Relaxed point defects in Ge2BSb (I-42d)

Each is one defect in a periodic cell, named by the atoms that it adds and removes. Nearby atoms may have rearranged, and its site needn't be the most stable one. Unless it was free, the lattice is the bulk crystal's, which may come from another functional.

One Ge vacancy (B12Ge23Sb12, charge +2), loosely relaxed in r2SCAN:
47
Lattice="2.7442 -8.2327 -5.3376 2.7442 8.2327 -5.3376 8.2327 -2.7442 5.3376" pbc="T T T"
B 5.505 -2.805 -7.97
B 5.318 3.103 -7.718
Ge 6.867 -1.76 -6.747
Ge 4.123 -3.684 -6.628
Ge 4.105 1.841 -6.61
B 8.256 -2.727 -5.389
B 2.784 -2.732 -5.331
Sb 10.989 -0.06 -5.319
Sb 5.525 0.008 -5.323
Sb 5.507 5.477 -5.288
Sb 5.331 -5.767 -5.062
Ge 7.255 -4.149 -4.09
Ge 12.799 -4.148 -3.974
Ge 3.677 -1.357 -3.999
Ge 9.124 -1.386 -3.997
Ge 7.328 1.391 -3.985
Ge 3.65 4.091 -3.987
Sb 5.48 -8.066 -2.835
B 8.271 -5.472 -2.681
Sb 5.511 -2.719 -2.691
Sb 11.016 -2.704 -2.686
B 2.777 0.013 -2.68
B 8.24 -0.002 -2.673
Sb 10.933 2.718 -2.697
Sb 5.458 2.729 -2.623
Ge 9.652 -4.562 -1.372
Ge 1.454 -0.996 -1.412
Ge 6.886 -0.917 -1.353
Ge 6.86 4.585 -1.374
Ge 6.906 -6.4 -1.347
Ge 4.2 -4.534 -1.298
Ge 4.092 0.911 -1.276
Ge 9.599 0.899 -1.326
B 10.816 5.106 -0.286
B 5.531 -5.508 0.007
Sb 8.265 -2.754 -0.008
B 5.53 -0.02 -0.025
B 10.951 0 0.029
Sb 8.221 2.737 -0.011
Ge 10.093 -6.852 1.295
Ge 6.399 -4.086 1.299
Ge 4.589 -1.32 1.325
Ge 6.391 1.37 1.326
Ge 10.048 -1.368 1.356
B 5.47 -2.746 2.647
Sb 8.247 0.005 2.694
Ge 6.837 -1.826 3.951

One Ge vacancy (B12Ge23Sb12, charge -2), relaxed in r2SCAN:
47
Lattice="2.7442 -8.2327 -5.3376 2.7442 8.2327 -5.3376 8.2327 -2.7442 5.3376" pbc="T T T"
B 5.545 -2.737 -8.003
B 5.314 3.094 -7.732
Ge 6.972 -1.817 -6.701
Ge 4.229 -3.684 -6.649
Ge 4.128 1.865 -6.612
B 2.805 -2.771 -5.365
Sb 5.549 -0.03 -5.364
B 8.265 -2.752 -5.318
B 2.741 2.726 -5.3
Sb 5.51 5.507 -5.266
Sb 5.327 -5.608 -5.126
Ge 7.311 -4.165 -4.068
Ge 12.873 -4.116 -3.999
Ge 3.671 -1.37 -4.013
Ge 9.179 -1.378 -3.985
Ge 7.348 1.375 -3.996
Ge 3.668 4.096 -3.974
Sb 5.248 -8.041 -2.825
B 8.216 -5.487 -2.677
Sb 5.519 -2.739 -2.697
Sb 11.044 -2.74 -2.658
B 2.782 0.014 -2.7
B 8.257 0.004 -2.654
B 8.128 5.541 -2.715
Sb 5.502 2.734 -2.642
Ge 6.84 -6.446 -1.359
Ge 1.453 -0.976 -1.411
Ge 9.631 -4.618 -1.337
Ge 4.158 -4.512 -1.265
Ge 6.855 -0.902 -1.322
Ge 9.636 0.919 -1.311
Ge 4.084 0.962 -1.285
Ge 6.871 4.592 -1.318
B 10.754 5.038 -0.4
Sb 8.289 -8.256 -0.016
B 5.522 -5.491 0.008
Sb 8.236 -2.767 -0.008
B 5.461 -0.002 -0.005
Sb 8.243 2.729 0.028
Ge 10.255 -7.018 1.237
Ge 6.332 -4.071 1.348
Ge 6.368 1.366 1.334
Ge 10.042 -1.372 1.355
Ge 4.47 -1.233 1.416
Sb 8.224 -5.499 2.598
Sb 8.217 0.014 2.695
Ge 6.814 -1.91 3.917

One Ge vacancy (B12Ge23Sb12, charge +1, atomic moments summing to 0.6 μB), relaxed in r2SCAN:
47
Lattice="2.7442 -8.2327 -5.3376 2.7442 8.2327 -5.3376 8.2327 -2.7442 5.3376" pbc="T T T"
B 5.519 -2.778 -7.981
B 5.327 3.077 -7.726
Ge 6.902 -1.78 -6.729
Ge 4.171 -3.692 -6.62
Ge 4.111 1.836 -6.609
B 2.785 -2.736 -5.35
B 8.245 -2.736 -5.363
Sb 5.529 0 -5.332
Sb 10.985 -0.036 -5.306
Sb 5.505 5.491 -5.276
Sb 5.337 -5.664 -5.109
Ge 7.288 -4.159 -4.079
Ge 12.827 -4.136 -3.968
Ge 3.68 -1.368 -4.001
Ge 9.129 -1.389 -3.989
Ge 7.337 1.386 -3.993
Ge 3.657 4.091 -3.979
Sb 5.381 -8.077 -2.856
B 8.255 -5.476 -2.685
Sb 5.526 -2.731 -2.697
Sb 11.008 -2.716 -2.676
B 2.779 0.009 -2.682
B 8.236 -0.001 -2.668
Sb 10.951 2.695 -2.718
Sb 5.485 2.726 -2.639
Ge 6.882 -6.426 -1.37
Ge 9.637 -4.582 -1.354
Ge 1.448 -1.002 -1.416
Ge 6.861 4.584 -1.355
Ge 4.191 -4.53 -1.295
Ge 6.866 -0.909 -1.341
Ge 4.085 0.935 -1.279
Ge 9.601 0.899 -1.319
B 10.801 5.108 -0.298
B 5.531 -5.507 0
Sb 8.256 -2.748 -0.017
B 5.5 -0.007 -0.017
B 10.953 -0.003 0.034
Sb 8.225 2.751 -0.006
Ge 10.13 -6.887 1.28
Ge 6.395 -4.088 1.304
Ge 6.392 1.362 1.338
Ge 10.048 -1.374 1.358
Ge 4.564 -1.303 1.356
B 5.463 -2.744 2.644
Sb 8.247 0.013 2.694
Ge 6.833 -1.826 3.949

One Ge vacancy (B12Ge23Sb12, charge -1, atomic moments summing to 0.5 μB), relaxed in r2SCAN:
47
Lattice="2.7442 -8.2327 -5.3376 2.7442 8.2327 -5.3376 8.2327 -2.7442 5.3376" pbc="T T T"
B 5.538 -2.721 -8.006
B 5.331 3.048 -7.752
Ge 6.957 -1.801 -6.708
Ge 4.225 -3.67 -6.645
Ge 4.116 1.832 -6.609
B 2.793 -2.747 -5.368
B 8.257 -2.754 -5.328
Sb 5.54 -0.015 -5.336
Sb 10.995 -0.037 -5.344
Sb 5.488 5.511 -5.3
Sb 5.307 -5.598 -5.12
Ge 7.31 -4.177 -4.081
Ge 12.893 -4.074 -3.997
Ge 3.673 -1.369 -4.001
Ge 9.155 -1.389 -3.98
Ge 7.339 1.387 -3.992
Ge 3.664 4.108 -3.983
Sb 5.302 -8.102 -2.851
B 8.232 -5.498 -2.688
Sb 5.528 -2.743 -2.703
Sb 11.02 -2.739 -2.659
B 2.768 0.012 -2.68
B 8.242 0.004 -2.657
Sb 5.487 2.727 -2.635
Ge 6.855 -6.471 -1.387
Ge 1.409 -0.963 -1.412
Ge 9.622 -4.607 -1.347
Ge 4.169 -4.53 -1.293
Ge 6.848 -0.901 -1.329
Ge 9.608 0.92 -1.31
Ge 4.063 0.961 -1.271
Ge 6.884 4.568 -1.328
B 10.813 5.197 -0.286
B 5.53 -5.512 -0.009
Sb 8.244 -2.754 -0.014
B 5.457 -0.008 -0.006
B 10.956 -0.003 0.036
Sb 8.25 2.752 0.054
Ge 10.15 -6.936 1.254
Ge 6.393 -4.117 1.324
Ge 6.385 1.351 1.327
Ge 10.039 -1.365 1.363
Ge 4.528 -1.312 1.377
Sb 8.258 -5.548 2.611
B 5.448 -2.745 2.626
Sb 8.23 0.023 2.708
Ge 6.827 -1.872 3.929

One B vacancy (B11Ge24Sb12, charge +1), relaxed in r2SCAN:
47
Lattice="2.7442 -8.2327 -5.3376 2.7442 8.2327 -5.3376 8.2327 -2.7442 5.3376" pbc="T T T"
Ge 4.689 -1.178 -9.121
B 5.447 2.755 -7.956
B 5.543 -2.739 -7.926
Sb 8.28 -0.047 -7.942
Ge 4.124 -3.678 -6.656
Ge 6.904 -1.858 -6.598
Ge 4.108 1.87 -6.601
B 8.209 2.709 -5.361
Sb 5.367 -5.621 -5.269
B 8.264 -2.78 -5.289
Sb 5.504 -0.002 -5.314
B 2.744 2.805 -5.322
Ge 7.296 -4.141 -4.001
Ge 3.638 -1.395 -4.026
Ge 9.166 -1.375 -3.97
Ge 7.31 1.383 -3.98
Ge 3.669 4.17 -3.987
Ge 3.513 -7.061 -3.797
B 8.224 -5.512 -2.664
Sb 5.47 -2.743 -2.671
B 2.746 0.023 -2.745
B 8.252 0.03 -2.663
Sb 5.488 2.776 -2.636
Sb 10.94 -2.71 -2.54
Ge 1.269 -0.882 -1.543
Ge 4.11 -4.592 -1.352
Ge 6.876 -0.905 -1.362
Ge 4.082 0.916 -1.359
Ge 6.886 -6.437 -1.332
Ge 9.571 -4.601 -1.307
Ge 9.607 0.964 -1.311
Ge 6.892 4.603 -1.333
Sb 8.325 -8.371 -0.055
Sb 2.672 -2.646 -0.062
B 5.504 0.041 -0.051
B 10.971 -5.512 -0.014
Sb 8.221 -2.74 0.01
Sb 8.364 2.89 0.061
Ge 10.082 -6.917 1.287
Ge 6.353 -4.147 1.277
Ge 4.582 -1.334 1.263
Ge 10.08 -1.327 1.289
Ge 6.41 1.421 1.29
Sb 8.208 -5.534 2.558
B 5.453 -2.76 2.576
Sb 8.238 0.046 2.608
Ge 6.963 -1.913 3.805

One B vacancy (B11Ge24Sb12, charge -1), loosely relaxed in r2SCAN:
47
Lattice="2.7442 -8.2327 -5.3376 2.7442 8.2327 -5.3376 8.2327 -2.7442 5.3376" pbc="T T T"
B 5.49 -2.735 -7.973
Sb 8.233 0.028 -7.967
B 5.494 2.758 -7.969
Ge 4.15 -3.673 -6.655
Ge 6.885 -1.851 -6.661
Ge 4.116 1.844 -6.659
B 2.753 -2.762 -5.332
B 8.272 -2.739 -5.321
Sb 5.5 -0.01 -5.335
B 8.224 2.721 -5.339
Sb 5.47 -5.539 -5.241
Ge 3.547 -6.98 -4.011
Ge 7.342 -4.12 -4.018
Ge 12.907 -3.947 -4.049
Ge 3.648 -1.378 -4.003
Ge 9.184 -1.366 -3.985
Ge 7.306 1.381 -3.989
Ge 3.636 4.164 -4.013
Sb 5.487 -2.748 -2.668
B 2.752 0.038 -2.728
B 8.238 0.017 -2.671
Sb 5.472 2.772 -2.661
B 8.208 5.454 -2.714
B 8.227 -5.501 -2.647
Sb 10.975 -2.77 -2.626
Ge 1.263 -0.758 -1.456
Ge 6.885 -6.438 -1.316
Ge 4.112 -4.593 -1.343
Ge 9.6 -4.589 -1.31
Ge 6.867 -0.912 -1.34
Ge 4.088 0.931 -1.336
Ge 9.58 0.954 -1.32
Ge 6.885 4.563 -1.325
Sb 2.667 -2.639 -0.054
Sb 8.353 -8.341 -0.028
Sb 8.225 -2.75 0.015
B 5.471 -0.007 -0.011
B 10.971 0.036 -0.02
Sb 8.252 2.771 0.113
Ge 10.091 -6.886 1.335
Ge 6.367 -4.141 1.311
Ge 4.549 -1.353 1.333
Ge 10.067 -1.316 1.306
Ge 6.364 1.371 1.319
Sb 8.225 -5.488 2.636
Sb 8.208 -0.003 2.695
Ge 6.988 -2.039 3.941

One Sb vacancy (B12Ge24Sb11, charge +1), loosely relaxed in r2SCAN:
47
Lattice="2.7442 -8.2327 -5.3376 2.7442 8.2327 -5.3376 8.2327 -2.7442 5.3376" pbc="T T T"
B 5.505 -2.702 -7.973
Sb 8.191 0 -7.969
B 5.487 2.715 -7.973
Ge 4.131 -3.67 -6.683
Ge 6.879 -1.829 -6.619
Ge 4.129 1.84 -6.612
Sb 5.5 -5.504 -5.333
B 8.206 -2.749 -5.3
Sb 10.985 -0.009 -5.321
B 2.759 2.745 -5.308
Sb 5.5 5.487 -5.322
Ge 7.353 1.396 -4.063
Ge 3.647 -6.868 -3.997
Ge 7.318 -4.13 -3.998
Ge 12.815 -4.102 -4.005
Ge 3.603 -1.423 -4.013
Ge 9.153 -1.39 -4.004
Ge 3.658 4.137 -3.986
B 8.241 -5.497 -2.688
Sb 5.486 -2.702 -2.722
B 2.781 0.006 -2.714
B 8.209 -0.022 -2.713
Sb 5.464 2.696 -2.731
Sb 11.02 -2.733 -2.618
Ge 6.886 -6.41 -1.358
Ge 4.114 -4.555 -1.35
Ge 9.593 -4.582 -1.353
Ge 1.402 -0.921 -1.352
Ge 9.619 0.896 -1.386
Ge 6.82 4.577 -1.385
Ge 6.863 -0.912 -1.341
Ge 4.122 0.9 -1.342
B 5.494 -5.5 -0.064
B 10.991 -5.481 -0.044
Sb 8.231 -2.759 0
B 5.489 0.002 -0.012
Sb 8.235 2.741 -0.009
Ge 4.575 -1.353 1.329
Ge 10.057 -1.363 1.333
Ge 6.401 1.37 1.322
Ge 10.069 -6.853 1.367
Ge 6.375 -4.133 1.354
Sb 8.227 -5.479 2.661
B 5.465 -2.731 2.659
Sb 8.22 -0.003 2.662
Ge 6.852 -1.839 4.002
B 8.241 -2.743 5.317

One Sb vacancy (B12Ge24Sb11, charge -1), loosely relaxed in r2SCAN:
47
Lattice="2.7442 -8.2327 -5.3376 2.7442 8.2327 -5.3376 8.2327 -2.7442 5.3376" pbc="T T T"
B 5.501 -2.696 -7.958
B 5.503 2.724 -7.96
Sb 8.176 -0.007 -7.942
Ge 4.116 -3.667 -6.674
Ge 6.834 -1.825 -6.567
Ge 4.191 1.813 -6.564
Sb 5.507 -5.512 -5.334
B 8.204 -2.766 -5.298
Sb 10.955 -0.037 -5.294
B 2.792 2.773 -5.304
Ge 7.164 1.234 -4.334
Ge 3.641 -1.359 -4.108
Ge 3.645 -6.864 -3.986
Ge 7.308 -4.121 -3.977
Ge 12.807 -4.098 -3.992
Ge 9.123 -1.394 -3.984
Ge 3.693 4.141 -3.952
Sb 5.529 2.68 -2.758
B 8.239 -5.495 -2.678
Sb 5.457 -2.67 -2.741
B 2.799 -0.003 -2.723
B 8.203 0.003 -2.725
B 8.205 5.497 -2.667
Sb 11.021 -2.724 -2.598
Ge 4.164 -4.546 -1.361
Ge 1.407 -0.896 -1.353
Ge 6.872 -0.907 -1.351
Ge 4.141 0.909 -1.364
Ge 9.625 0.886 -1.396
Ge 6.794 4.567 -1.373
Ge 6.883 -6.4 -1.33
Ge 9.594 -4.582 -1.334
B 5.521 -5.472 -0.023
B 10.971 -5.509 -0.016
Sb 2.765 -2.742 0.003
Sb 8.256 -2.738 0.018
B 5.491 0.001 -0.01
Sb 8.243 2.743 -0.011
Ge 6.356 -4.137 1.339
Ge 4.571 -1.352 1.339
Ge 10.102 -1.35 1.322
Ge 6.403 1.378 1.328
Ge 10.071 -6.858 1.37
Sb 8.227 -5.471 2.666
Sb 8.22 -0.009 2.659
Ge 6.844 -1.843 4.013
B 8.232 -2.74 5.326

One interstitial Ge atom (B12Ge25Sb12, charge +2), loosely relaxed in r2SCAN:
49
Lattice="2.7442 -8.2327 -5.3376 2.7442 8.2327 -5.3376 8.2327 -2.7442 5.3376" pbc="T T T"
B 5.51 -2.73 -8.048
Sb 8.214 0.002 -8.006
Ge 4.136 -3.705 -6.797
Ge 6.868 -1.866 -6.673
Ge 4.118 1.811 -6.663
Sb 5.645 -5.603 -5.453
Sb 10.876 -0.089 -5.447
Sb 5.528 -0.014 -5.351
B 2.742 -2.785 -5.324
B 8.24 -2.774 -5.347
B 2.751 2.733 -5.343
B 8.239 2.71 -5.331
Sb 5.475 5.498 -5.292
Ge 3.636 -6.949 -4.046
Ge 3.929 -4.147 -4.028
Ge 7.367 -4.128 -3.997
Ge 12.806 -4.126 -4.027
Ge 9.115 -1.408 -3.986
Ge 3.657 -1.306 -4
Ge 7.342 1.36 -3.991
Ge 3.64 4.095 -3.999
B 2.696 -5.471 -2.714
B 8.236 -5.495 -2.676
Sb 10.997 -2.743 -2.683
B 2.748 0.013 -2.668
B 8.253 -0.004 -2.674
Sb 5.5 2.741 -2.691
Sb 10.833 2.826 -2.566
Sb 5.573 -2.684 -2.546
Ge 6.847 -6.38 -1.361
Ge 9.62 -4.586 -1.353
Ge 4.25 0.788 -1.423
Ge 1.403 -0.914 -1.337
Ge 9.583 0.875 -1.297
Ge 6.87 4.558 -1.334
Ge 4.073 -4.579 -1.216
Ge 6.98 -0.87 -1.249
B 10.959 5.442 -0.055
Sb 8.282 -2.789 0.028
B 5.535 -0.03 0.004
Sb 8.227 2.723 0.015
Ge 9.682 -6.833 1.33
Ge 6.344 -4.089 1.319
Ge 4.578 -1.353 1.336
Ge 10.089 -1.371 1.345
Ge 6.376 1.374 1.344
Sb 8.205 -0.036 2.633
B 5.456 -2.73 2.65
Ge 6.861 -1.877 3.97

One interstitial Ge atom (B12Ge25Sb12, charge -2), loosely relaxed in r2SCAN:
49
Lattice="2.7442 -8.2327 -5.3376 2.7442 8.2327 -5.3376 8.2327 -2.7442 5.3376" pbc="T T T"
B 5.438 -2.73 -8.023
Sb 8.443 -0.304 -7.818
Ge 3.996 -3.539 -6.753
Ge 4.142 1.875 -6.667
Ge 6.8 -1.897 -6.592
Sb 5.654 -5.124 -5.518
B 8.343 -2.651 -5.353
Sb 5.509 0.031 -5.317
B 8.128 2.817 -5.349
Sb 5.376 5.643 -5.12
Ge 4.409 -7.854 -4.613
Ge 12.796 -4.16 -4.05
Ge 7.451 -3.954 -4.023
Ge 3.62 -1.355 -4.03
Ge 9.226 -1.267 -4.03
Ge 7.294 1.461 -3.962
Ge 3.627 4.078 -3.924
Ge 4.415 -5.837 -3.361
Sb 10.875 2.481 -2.887
B 8.141 -5.44 -2.704
Sb 5.446 -2.716 -2.672
Sb 10.982 -2.73 -2.699
B 2.634 -0.086 -2.692
B 8.208 0.025 -2.685
B 8.359 5.37 -2.637
B 2.694 -5.18 -2.482
Sb 5.392 2.651 -2.501
Ge 6.374 -6.088 -1.725
Ge 1.235 -1.219 -1.595
Ge 6.768 -0.846 -1.379
Ge 6.874 4.564 -1.377
Ge 9.525 -4.566 -1.344
Ge 9.548 0.867 -1.294
Ge 3.964 -4.32 -1.072
Ge 3.616 0.602 -0.932
Sb 8.293 -8.211 -0.171
B 10.972 5.161 -0.207
B 10.917 -5.45 -0.019
Sb 8.175 -2.689 -0.049
B 5.397 -0.052 0.034
B 10.965 -0.006 0.012
Sb 8.152 2.703 0.043
Ge 10.102 -6.931 1.254
Ge 6.414 -4.165 1.314
Ge 10.036 -1.379 1.342
Ge 4.758 -1.51 1.423
Ge 6.281 1.358 1.365
Sb 8.18 -0.009 2.68
Ge 6.918 -1.921 4.059

One interstitial Ge atom (B12Ge25Sb12, charge -1, atomic moments summing to 0.6 μB), loosely relaxed in r2SCAN:
49
Lattice="2.7442 -8.2327 -5.3376 2.7442 8.2327 -5.3376 8.2327 -2.7442 5.3376" pbc="T T T"
B 5.429 -2.736 -8.018
Sb 8.469 -0.236 -7.824
B 5.412 3.032 -7.799
Ge 3.983 -3.555 -6.741
Ge 6.801 -1.874 -6.636
Ge 4.116 1.872 -6.649
Sb 5.607 -5.166 -5.471
B 8.308 -2.651 -5.371
Sb 5.499 0.026 -5.344
B 8.122 2.822 -5.324
Sb 5.362 5.64 -5.121
Ge 4.474 -7.817 -4.728
Ge 12.804 -4.138 -4.039
Ge 7.422 -3.944 -4.012
Ge 3.628 -1.366 -4.044
Ge 9.208 -1.284 -4.035
Ge 7.288 1.438 -3.966
Ge 3.605 4.065 -3.919
Ge 4.415 -5.881 -3.254
Sb 10.877 2.485 -2.867
B 8.156 -5.423 -2.707
Sb 5.445 -2.704 -2.653
Sb 10.983 -2.722 -2.69
B 2.647 -0.093 -2.714
B 8.211 0.017 -2.688
B 8.322 5.365 -2.636
Sb 5.382 2.642 -2.517
Ge 6.421 -6.06 -1.668
Ge 1.246 -1.21 -1.603
Ge 6.798 -0.855 -1.369
Ge 6.853 4.546 -1.363
Ge 9.537 -4.562 -1.342
Ge 9.546 0.863 -1.296
Ge 3.967 -4.314 -1.066
Ge 3.748 0.63 -1.047
Sb 8.277 -8.221 -0.17
B 10.979 5.199 -0.223
B 10.91 -5.463 -0.016
Sb 8.178 -2.71 -0.039
B 5.434 -0.054 0.03
B 10.944 -0.015 0.02
Sb 8.17 2.708 0.034
Ge 10.087 -6.938 1.261
Ge 6.408 -4.168 1.332
Ge 10.024 -1.386 1.346
Ge 4.749 -1.499 1.408
Ge 6.297 1.365 1.366
Sb 8.168 -0.018 2.686
Ge 6.89 -1.919 4.047

One interstitial B atom (B13Ge24Sb12, charge +1), loosely relaxed in r2SCAN:
49
Lattice="2.7442 -8.2327 -5.3376 2.7442 8.2327 -5.3376 8.2327 -2.7442 5.3376" pbc="T T T"
B 5.247 -2.981 -8.227
Sb 8.183 -0.038 -7.977
B 5.466 2.769 -7.999
Ge 6.798 -1.964 -6.748
Ge 4.052 -3.691 -6.602
Ge 4.093 1.911 -6.584
B 8.214 -2.776 -5.371
Sb 5.459 -0.034 -5.401
Sb 5.468 -5.494 -5.287
B 13.693 -2.737 -5.336
Sb 10.965 -0.004 -5.306
Ge 7.345 1.329 -4.067
Ge 3.614 -6.871 -3.973
Ge 7.332 -4.117 -4.003
Ge 12.742 -4.09 -4.028
Ge 3.637 -1.362 -3.985
Ge 9.113 -1.403 -4.018
Ge 4.092 4.129 -3.969
B 8.219 -5.487 -2.675
Sb 5.492 -2.737 -2.692
B 2.744 0.002 -2.659
B 8.195 -0.044 -2.718
Sb 10.954 -2.694 -2.62
Sb 5.626 2.637 -2.568
Ge 4.149 -4.599 -1.373
Ge 9.553 0.939 -1.426
Ge 6.863 -6.42 -1.337
Ge 9.585 -4.572 -1.327
Ge 1.324 -0.894 -1.344
Ge 6.842 -0.907 -1.335
Ge 4.077 0.902 -1.295
Ge 6.874 4.604 -1.325
Sb 2.882 -2.654 -0.118
B 5.497 -5.495 -0.021
B 10.951 -5.461 0.022
Sb 8.225 -2.732 -0.004
B 5.482 0.02 0.003
Sb 8.215 2.726 0.006
B 10.855 0.145 0.104
B 10.251 1.278 1.247
Ge 10.068 -6.851 1.333
Ge 6.369 -4.102 1.336
Ge 6.369 1.389 1.345
Ge 10.018 -1.367 1.404
Ge 4.602 -1.324 1.362
Sb 8.215 -5.478 2.627
B 5.474 -2.734 2.658
Sb 8.171 0.005 2.713
Ge 6.814 -1.841 4.025

One interstitial B atom (B13Ge24Sb12, charge -1), loosely relaxed in r2SCAN:
49
Lattice="2.7442 -8.2327 -5.3376 2.7442 8.2327 -5.3376 8.2327 -2.7442 5.3376" pbc="T T T"
B 5.507 -2.742 -8.068
Ge 4.103 -3.694 -6.794
Ge 4.285 1.875 -6.777
Ge 6.862 -1.836 -6.685
Sb 5.522 -5.476 -5.421
B 3.037 2.76 -5.421
B 8.227 -2.737 -5.34
Sb 5.507 -0.009 -5.347
Sb 10.967 0.016 -5.302
B 8.2 2.733 -5.333
Ge 3.69 -6.82 -4.082
Ge 3.61 -1.373 -4.059
Ge 2.164 1.388 -4.132
Ge 8.972 -6.703 -3.973
Ge 12.827 -4.098 -4.035
Ge 7.239 -4.021 -3.982
Ge 9.117 -1.365 -3.983
Ge 7.345 1.352 -3.986
Ge 3.762 4.162 -4.032
B 2.832 -5.43 -2.783
Sb 5.474 -8.204 -2.683
B 8.128 -5.364 -2.66
Sb 11.012 -2.703 -2.68
B 2.736 0.018 -2.715
Sb 5.513 2.737 -2.666
B 8.196 5.481 -2.665
Sb 5.47 -2.608 -2.614
B 8.246 -0.01 -2.647
Sb 10.928 2.663 -2.532
Ge 9.627 -4.57 -1.383
Ge 4.153 -4.545 -1.378
Ge 1.336 -0.882 -1.424
Ge 4.118 0.893 -1.377
Ge 6.841 -6.371 -1.312
Ge 6.851 4.571 -1.31
Ge 6.977 -0.76 -1.133
Ge 9.444 0.584 -0.995
B 10.977 -5.509 -0.099
Sb 2.787 -2.679 -0.065
Sb 8.079 -2.917 -0.011
B 5.447 0.08 0.025
Sb 8.227 2.731 0.026
B 8.499 -0.779 0.619
Ge 10.065 -6.787 1.317
Ge 4.581 -1.338 1.347
Ge 6.346 -4.202 1.432
Sb 7.946 0.017 2.61
Ge 6.792 -1.856 4.045
B 8.243 -2.729 5.295

One interstitial B atom (B13Ge24Sb12, charge -3), loosely relaxed in r2SCAN:
49
Lattice="2.7442 -8.2327 -5.3376 2.7442 8.2327 -5.3376 8.2327 -2.7442 5.3376" pbc="T T T"
Sb 8.183 -0.024 -7.988
B 5.378 2.822 -8.004
B 5.643 -2.768 -7.926
Ge 3.714 2.206 -6.753
Ge 4.175 -3.64 -6.705
Ge 6.884 -1.84 -6.536
Sb 5.449 0.101 -5.506
B 2.814 -2.694 -5.423
B 2.754 8.122 -5.356
B 8.267 -2.783 -5.316
Sb 10.988 -0.021 -5.3
B 8.195 2.751 -5.328
Sb 5.498 5.418 -5.315
Sb 5.406 -5.541 -5.24
Ge 3.709 -1.311 -4.058
Ge 7.31 -4.133 -3.972
Ge 7.302 1.338 -4.037
Ge 3.485 -6.938 -3.902
Ge 8.951 -6.942 -3.868
Ge 9.175 -1.464 -3.94
Ge 3.848 4.038 -3.757
Sb 5.493 -2.702 -2.663
Sb 11.134 -2.714 -2.72
B 2.79 0.003 -2.69
B 8.243 -0.005 -2.744
B 8.152 -5.49 -2.595
B 8.227 5.465 -2.641
Sb 5.648 2.619 -2.499
Ge 9.892 0.883 -1.83
Ge 4.096 -4.607 -1.354
Ge 9.648 -4.528 -1.393
Ge 1.423 -0.923 -1.367
Ge 6.814 -6.412 -1.274
Ge 6.909 -0.855 -1.319
Ge 4.086 0.866 -1.253
Ge 6.897 4.554 -1.262
Sb 8.283 -2.71 -0.012
B 5.449 -0.071 0.047
B 9.904 1.751 0.015
B 10.797 0.307 0.316
Sb 7.986 2.812 0.388
Ge 10.448 3.587 0.98
Ge 10.183 -6.827 1.21
Ge 6.347 -4.018 1.27
Ge 4.565 -1.438 1.373
Ge 10.07 -1.305 1.42
Sb 8.325 -5.373 2.4
Sb 8.169 -0.003 2.726
Ge 6.852 -1.903 4.055

One interstitial Sb atom (B12Ge24Sb13, charge +1), loosely relaxed in r2SCAN:
49
Lattice="2.7442 -8.2327 -5.3376 2.7442 8.2327 -5.3376 8.2327 -2.7442 5.3376" pbc="T T T"
B 5.49 -2.715 -8.068
Ge 4.266 1.865 -6.879
Ge 4.191 -3.589 -6.682
Ge 6.865 -1.837 -6.706
B 3.022 2.856 -5.57
Sb 5.53 -5.508 -5.402
B 8.187 -2.742 -5.354
Sb 5.477 -0.01 -5.408
B 8.155 2.7 -5.367
Sb 10.863 -0.015 -5.261
Ge 3.676 -6.855 -4.107
Ge 7.251 -4.06 -4.016
Ge 12.778 -4.106 -4.013
Ge 3.625 -1.374 -4.044
Ge 9.029 -1.373 -3.976
Ge 7.271 1.343 -4.032
Ge 2.939 1.43 -3.994
Ge 3.725 4.219 -4.048
Ge 9.014 -6.758 -3.931
B 2.832 -5.446 -2.842
Sb 5.463 -8.218 -2.717
B 8.116 -5.379 -2.672
Sb 5.421 -2.7 -2.72
Sb 10.951 -2.7 -2.699
B 8.175 0.011 -2.673
Sb 5.459 2.709 -2.66
B 8.149 5.438 -2.666
B 2.881 -0.058 -2.556
Sb 10.479 -7.971 -2.079
Ge 4.114 -4.579 -1.403
Ge 9.617 -4.578 -1.39
Ge 1.322 -0.869 -1.39
Ge 6.796 -0.893 -1.37
Ge 9.606 0.909 -1.373
Ge 6.811 -6.395 -1.34
Ge 6.806 4.556 -1.299
Ge 9.416 -10.207 -1.205
Ge 4.206 0.848 -1.217
Sb 7.942 -2.973 -0.162
B 10.979 -5.455 -0.067
Sb 2.792 -2.701 -0.081
Sb 8.214 2.72 0.006
B 10.94 5.467 -0.024
B 5.539 -0.02 0.104
Sb 8.773 -0.597 0.921
Ge 10.073 -6.842 1.237
Ge 6.259 -4.212 1.377
Ge 4.573 -1.379 1.369
Sb 8.242 -5.476 2.609

One interstitial Sb atom (B12Ge24Sb13, charge +3), loosely relaxed in r2SCAN:
49
Lattice="2.7442 -8.2327 -5.3376 2.7442 8.2327 -5.3376 8.2327 -2.7442 5.3376" pbc="T T T"
B 5.537 -2.766 -8.03
Sb 8.222 -0.006 -8.001
Ge 4.148 1.809 -6.724
Ge 6.82 -1.792 -6.639
Ge 4.132 -3.681 -6.497
B 8.172 -2.728 -5.354
B 2.808 2.712 -5.367
Sb 5.525 -5.522 -5.265
Sb 5.439 0.014 -5.325
Sb 10.955 0.002 -5.304
Ge 7.364 1.344 -4.069
Ge 3.645 -6.871 -3.992
Ge 7.343 -4.101 -3.987
Ge 12.801 -4.03 -3.991
Ge 3.661 -1.397 -3.952
Ge 9.119 -1.399 -4.02
Ge 4.075 4.129 -4.009
B 2.76 -5.478 -2.696
B 8.236 -5.474 -2.667
B 8.2 -0.047 -2.727
Sb 10.932 -2.751 -2.648
Sb 5.52 -2.742 -2.648
B 2.778 -0.057 -2.611
Sb 5.592 2.631 -2.615
Ge 9.612 0.926 -1.542
Ge 6.687 4.745 -1.482
Ge 4.152 -4.606 -1.377
Ge 6.869 -6.412 -1.349
Ge 9.591 -4.589 -1.309
Ge 1.345 -0.916 -1.326
Ge 6.862 -0.89 -1.331
Ge 4.107 0.895 -1.298
Sb 8.063 2.931 -0.193
Sb 2.899 -2.664 -0.127
B 5.504 -5.496 -0.034
B 10.952 -5.454 0.042
Sb 8.21 -2.744 -0.016
B 5.508 0.035 0
Ge 10.088 -6.87 1.325
Ge 6.367 -4.122 1.317
Ge 4.614 -1.313 1.333
Sb 9.697 1.282 1.294
Ge 6.352 1.41 1.348
Ge 10.084 -1.526 1.366
Sb 8.253 -5.454 2.597
B 5.456 -2.746 2.615
Sb 8.028 -0.129 2.95
Ge 6.686 -2.003 4.139
B 8.231 -2.744 5.335
